Relaxed structures: P213 ZrOS(110) on Pnma LaInO3(100)

1 cell of ZrOS(110) on 1 of LaInO3(100), with [001] along [001]; the film is strained by +1.9% and +0.3% in the plane and −0.9% along its normal. The learned potential PET-MAD placed the film on the substrate, for up to three pairs of terminations. DFT then relaxed up to 6 Å on each side of the interface, with the rest of the substrate held and the rest of the film rigid, and the same atoms of each slab alone.

The interface (14 In, 14 La, 62 O, 20 S and 20 Zr atoms), relaxed in r2SCAN+rVV10:
130
Lattice="5.7234 0 0 0 8.2268 0 0 0 53.76" pbc="T T F"
O 3.78 0.142 6.816
O 3.778 3.973 6.814
O 0.653 2.057 7.408
La 3.011 6.172 7.474
In 5.638 0.11 7.757
In 5.637 4.004 7.756
O 5.314 6.168 7.849
La 2.931 2.059 7.88
O 1.694 4.598 8.822
O 1.693 7.744 8.823
O 4.659 0.428 9.609
O 4.656 3.676 9.605
O 2.215 2.056 10.342
La 0.122 6.171 10.302
In 2.838 0.021 10.641
In 2.838 4.093 10.642
O 3.464 6.17 10.812
La 5.637 2.055 11.017
O 1.121 4.61 11.842
O 1.121 7.731 11.842
O 3.982 0.496 12.454
O 3.982 3.617 12.454
La 2.772 6.17 13.315
O 0.654 2.057 13.363
In 0 0 13.633
In 0 4.113 13.633
O 5.069 6.17 13.903
La 2.951 2.057 13.951
O 1.741 4.61 14.812
O 1.741 7.731 14.812
O 4.603 0.496 15.424
O 4.603 3.617 15.424
O 2.208 2.057 16.333
La 0.089 6.17 16.285
In 2.862 0 16.603
In 2.862 4.113 16.603
La 5.634 2.057 16.921
O 3.516 6.17 16.874
O 1.121 4.61 17.782
O 1.121 7.731 17.782
O 3.982 0.496 18.394
O 3.982 3.617 18.394
O 0.654 2.057 19.303
La 2.772 6.17 19.255
In 0 0 19.573
In 0 4.113 19.573
O 5.069 6.17 19.844
La 2.951 2.057 19.892
O 1.741 4.61 20.753
O 1.741 7.731 20.753
O 4.604 0.433 21.388
O 4.585 3.65 21.369
O 2.332 2.045 22.237
La 0.049 6.175 22.248
In 2.869 4.123 22.58
In 2.869 8.221 22.576
La 0.042 2.051 22.674
O 3.425 6.177 22.835
O 1.02 4.481 23.555
O 1.095 7.775 23.662
O 3.784 0.419 24.602
O 3.716 3.716 24.565
O 0.606 2.046 24.912
O 5.087 6.138 25.236
In 5.654 4.096 25.31
La 2.791 6.265 25.276
In 5.668 8.186 25.423
La 2.677 2.063 26.008
O 1.505 4.654 26.709
O 1.607 8.089 26.694
S 5.384 2.45 27.555
S 4.697 7.05 28.155
O 2.635 1.683 28.387
Zr 0.496 4.971 28.436
Zr 1.259 0.223 28.759
O 1.822 6.433 28.995
O 4.483 4.386 29.49
Zr 4.02 2.322 29.718
O 5.667 1.09 30.201
S 1.757 3.764 30.32
Zr 3.331 5.89 30.288
S 2.735 0.258 30.942
S 5.62 6.473 31.582
Zr 0.423 0.895 32.231
S 4.655 3.019 32.271
O 2.817 5.677 32.287
Zr 1.245 4.397 32.856
O 1.719 2.364 33.023
O 4.581 0.298 33.504
Zr 4.109 6.483 33.693
Zr 3.295 1.77 34.252
O 5.665 5.193 34.257
S 1.799 7.863 34.257
S 2.74 4.41 34.925
S 5.602 2.367 35.599
O 2.802 1.584 36.265
Zr 0.43 5.007 36.271
S 4.659 7.138 36.267
Zr 1.248 0.292 36.831
O 1.719 6.477 37.023
O 4.581 4.412 37.504
Zr 4.109 2.369 37.693
O 5.665 1.079 38.257
S 1.799 3.75 38.258
Zr 3.295 5.883 38.253
S 2.74 0.297 38.926
S 5.602 6.481 39.599
Zr 0.43 0.894 40.272
S 4.659 3.025 40.267
O 2.802 5.697 40.266
Zr 1.248 4.406 40.831
O 1.719 2.364 41.024
O 4.581 0.298 41.505
Zr 4.109 6.483 41.694
O 5.671 5.178 42.25
Zr 3.277 1.747 42.254
S 1.792 7.876 42.264
S 2.767 4.403 42.966
S 5.6 2.385 43.557
S 4.672 7.112 44.217
O 2.809 1.569 44.3
Zr 0.436 4.931 44.262
O 1.612 6.482 44.943
Zr 1.202 0.368 44.961
Zr 4.144 2.366 45.642
O 4.752 4.434 45.668
Zr 3.23 5.927 45.951
O 5.623 1.2 46.198
S 1.985 3.839 46.472
S 2.841 8.22 46.974

The strained slab of P213 ZrOS(110) alone (20 O, 20 S and 20 Zr atoms), relaxed in r2SCAN+rVV10:
60
Lattice="5.7234 0 0 0 8.2268 0 0 0 33.6" pbc="T T F"
S 5.691 2.676 7.109
S 4.814 7.055 7.607
O 2.744 1.458 7.868
Zr 0.328 4.957 8.112
Zr 1.253 0.299 8.416
O 1.852 6.462 8.417
Zr 4.039 2.294 9.094
O 4.459 4.413 9.136
O 5.654 1.088 9.765
S 1.791 3.773 9.846
Zr 3.27 5.964 9.804
S 2.725 0.279 10.513
S 5.617 6.485 11.104
Zr 0.406 0.911 11.802
S 4.649 3.012 11.796
O 2.803 5.701 11.82
Zr 1.24 4.396 12.386
O 1.712 2.366 12.561
O 4.573 0.3 13.042
Zr 4.101 6.485 13.231
Zr 3.287 1.772 13.791
O 5.657 5.195 13.795
S 1.791 7.865 13.796
S 2.732 4.412 14.464
S 5.594 2.369 15.137
O 2.795 1.586 15.804
Zr 0.422 5.009 15.81
S 4.651 7.14 15.805
Zr 1.24 0.294 16.369
O 1.712 6.479 16.562
O 4.573 4.414 17.043
Zr 4.101 2.371 17.232
O 5.657 1.081 17.796
S 1.791 3.752 17.796
Zr 3.287 5.886 17.791
S 2.732 0.299 18.464
S 5.594 6.483 19.138
Zr 0.422 0.896 19.81
S 4.651 3.027 19.805
O 2.795 5.699 19.804
Zr 1.24 4.408 20.37
O 1.712 2.366 20.562
O 4.573 0.3 21.043
Zr 4.101 6.485 21.232
Zr 3.269 1.749 21.792
O 5.663 5.18 21.788
S 1.784 7.878 21.803
S 2.759 4.405 22.505
S 5.592 2.387 23.095
O 2.801 1.571 23.838
Zr 0.428 4.933 23.8
S 4.664 7.114 23.755
Zr 1.194 0.37 24.5
O 1.604 6.484 24.482
Zr 4.136 2.368 25.181
O 4.744 4.436 25.206
Zr 3.222 5.929 25.489
O 5.615 1.202 25.736
S 1.978 3.841 26.011
S 2.833 8.222 26.512
